Relaxed crystal structures

Tb3Ir2Ge3 (Cmcm), relaxed in r2SCAN:
{"group": "Cmcm", "cell": {"a": 4.298, "b": 10.496, "c": 14.32}, "sites": [["Tb", "4c", 0, 0.1414, 0.25], ["Tb", "8f", 0, 0.4149, 0.1098], ["Ir", "8f", 0, 0.3001, 0.6022], ["Ge", "4c", 0, 0.8414, 0.25], ["Ge", "8f", 0, 0.1254, 0.0353]]}

IrGaGe (F-43m), relaxed in r2SCAN:
{"group": "F-43m", "cell": {"a": 5.898}, "sites": [["Ir", "4a", 0, 0, 0], ["Ga", "4c", 0.25, 0.25, 0.25], ["Ge", "4d", 0.75, 0.75, 0.75]]}

KIr2Ge2 (I4/mmm), relaxed in r2SCAN:
{"group": "I4/mmm", "cell": {"a": 4.167, "c": 11.389}, "sites": [["K", "2a", 0, 0, 0], ["Ir", "4d", 0, 0.5, 0.25], ["Ge", "4e", 0, 0, 0.3621]]}

IrSnGe3 (P3121), relaxed in r2SCAN:
{"group": "P3_121", "cell": {"a": 6.35, "c": 8.057}, "sites": [["Ir", "3b", 0.3276, 0, "5/6"], ["Sn", "3a", 0.1021, 0, "1/3"], ["Ge", "3a", 0.6258, 0, "1/3"], ["Ge", "6c", 0.2233, 0.5019, 0.4403]]}

Ir2Sn3Ge (R-3m), relaxed in r2SCAN:
{"group": "R-3m", "cell": {"a": 4.431, "c": 43.328}, "sites": [["Ir", "6c", 0, 0, 0.1233], ["Ir", "6c", 0, 0, 0.3708], ["Sn", "6c", 0, 0, 0.0587], ["Sn", "6c", 0, 0, 0.1876], ["Sn", "6c", 0, 0, 0.435], ["Ge", "6c", 0, 0, 0.3132]]}

Ir2Sn3Ge (R3m), relaxed in r2SCAN:
{"group": "R3m", "cell": {"a": 4.425, "c": 21.802}, "sites": [["Ir", "3a", 0, 0, 0], ["Ir", "3a", 0, 0, 0.4955], ["Ge", "3a", 0, 0, 0.1214], ["Sn", "3a", 0, 0, 0.3744], ["Sn", "3a", 0, 0, 0.6217], ["Sn", "3a", 0, 0, 0.8699]]}

IrSnGe (C2/m), relaxed in r2SCAN:
{"group": "C2/m", "cell": {"a": 7.584, "b": 4.547, "c": 7.472, "beta": 118.69}, "sites": [["Ir", "4i", 0.1952, 0, 0.2143], ["Sn", "4i", 0.6039, 0, 0.363], ["Ge", "4i", 0.8285, 0, 0.1327]]}

LiIr2Sn2Ge2 (R-3m), relaxed in r2SCAN:
{"group": "R-3m", "cell": {"a": 4.367, "c": 21.925}, "sites": [["Li", "3b", 0, 0, 0.5], ["Ir", "6c", 0, 0, 0.2425], ["Sn", "6c", 0, 0, 0.3729], ["Ge", "6c", 0, 0, 0.1242]]}

LiIr2Sn2Ge2 (Cmce), relaxed in r2SCAN:
{"group": "Cmce", "cell": {"a": 24.654, "b": 6.213, "c": 6.212}, "sites": [["Ir", "8d", 0.0636, 0, 0], ["Ir", "8d", 0.3222, 0, 0], ["Li", "8d", 0.1732, 0, 0], ["Sn", "8f", 0, 0.3397, 0.1602], ["Sn", "8e", 0.25, 0.2503, 0.25], ["Ge", "16g", 0.1169, 0.2464, 0.2536]]}

LiIr2Sn2Ge2 (R-3m), relaxed in r2SCAN:
{"group": "R-3m", "cell": {"a": 4.481, "c": 21.089}, "sites": [["Li", "3a", 0, 0, 0], ["Ir", "6c", 0, 0, 0.2471], ["Sn", "6c", 0, 0, 0.3835], ["Ge", "6c", 0, 0, 0.1293]]}
